Relaxed structures: Fm-3m LiF(100) on Fm-3m HgF2(100)

2 cells of LiF(100) on 1 of HgF2(100), with [010] along [011]; the film is strained by −1.2% and −1.2% in the plane and +1.1% along its normal. The learned potential PET-MAD placed the film on the substrate, for up to three pairs of terminations. DFT then relaxed up to 6 Å on each side of the interface, with the rest of the substrate held and the rest of the film rigid, and the same atoms of each slab alone.

The interface (34 F, 8 Hg and 18 Li atoms), relaxed in r2SCAN+rVV10:
60
Lattice="3.9174 0 0 0 3.9174 0 0 0 53.76" pbc="T T F"
F 1.94 0.509 6.996
Hg 1.951 2.237 8.123
F 3.91 1.932 9.546
F 1.953 3.822 9.595
Hg 3.916 3.913 10.948
F 1.959 0 12.329
F 0 1.959 12.329
Hg 1.959 1.959 13.714
F 1.959 0 15.099
F 0 1.959 15.099
Hg 0 0 16.484
F 1.959 0 17.869
F 0 1.959 17.869
Hg 1.959 1.959 19.254
F 1.959 0 20.639
F 0 1.959 20.639
Hg 0 0 22.024
F 0.005 1.956 23.338
F 1.957 3.897 23.466
Hg 1.964 1.946 24.782
F 0.007 2.032 25.993
F 1.957 0.03 26.375
Hg 0 3.736 27.617
F 3.913 1.738 28.577
Li 3.914 1.726 30.523
F 3.915 3.686 30.492
F 1.956 1.724 30.646
Li 1.955 3.681 30.705
Li 1.956 1.722 32.602
F 3.915 1.723 32.617
F 1.956 3.681 32.624
Li 3.915 3.681 32.623
F 1.956 1.72 34.631
Li 3.914 1.72 34.624
Li 1.956 3.679 34.637
F 3.915 3.679 34.628
Li 1.956 1.718 36.639
F 3.914 1.718 36.639
F 1.956 3.677 36.639
Li 3.914 3.677 36.639
F 1.956 1.718 38.644
Li 3.914 1.718 38.644
Li 1.956 3.677 38.644
F 3.914 3.677 38.644
Li 1.956 1.718 40.648
F 3.914 1.718 40.648
F 1.956 3.677 40.648
Li 3.914 3.677 40.648
F 1.956 1.718 42.652
Li 3.914 1.718 42.652
Li 1.956 3.677 42.652
F 3.914 3.677 42.652
Li 1.96 1.719 44.669
F 3.917 1.718 44.66
Li 0.001 3.677 44.669
F 1.958 3.677 44.66
Li 0 1.717 46.619
Li 1.959 3.675 46.619
F 1.959 1.719 46.701
F 0 3.677 46.701

The strained slab of Fm-3m LiF(100) alone (18 F and 18 Li atoms), relaxed in r2SCAN+rVV10:
36
Lattice="3.9174 0 0 0 3.9174 0 0 0 30.24" pbc="T T F"
F 1.954 1.708 7.076
Li 3.913 1.707 7.136
Li 1.955 3.665 7.135
F 3.913 3.666 7.076
Li 1.953 1.707 9.092
F 3.913 1.708 9.105
F 1.954 3.666 9.105
Li 3.912 3.666 9.094
F 1.953 1.707 11.111
Li 3.911 1.706 11.111
Li 1.952 3.665 11.111
F 3.912 3.666 11.111
Li 1.952 1.707 13.118
F 3.911 1.707 13.118
F 1.952 3.666 13.118
Li 3.911 3.666 13.118
F 1.952 1.707 15.122
Li 3.911 1.707 15.122
Li 1.952 3.666 15.122
F 3.911 3.666 15.122
Li 1.952 1.707 17.127
F 3.911 1.707 17.127
F 1.952 3.666 17.127
Li 3.911 3.666 17.127
F 1.952 1.707 19.131
Li 3.911 1.707 19.131
Li 1.952 3.666 19.131
F 3.911 3.666 19.131
Li 1.956 1.708 21.147
F 3.913 1.707 21.138
F 1.954 3.666 21.138
Li 3.915 3.666 21.147
Li 3.914 1.705 23.098
Li 1.955 3.664 23.098
F 1.955 1.708 23.18
F 3.913 3.666 23.18
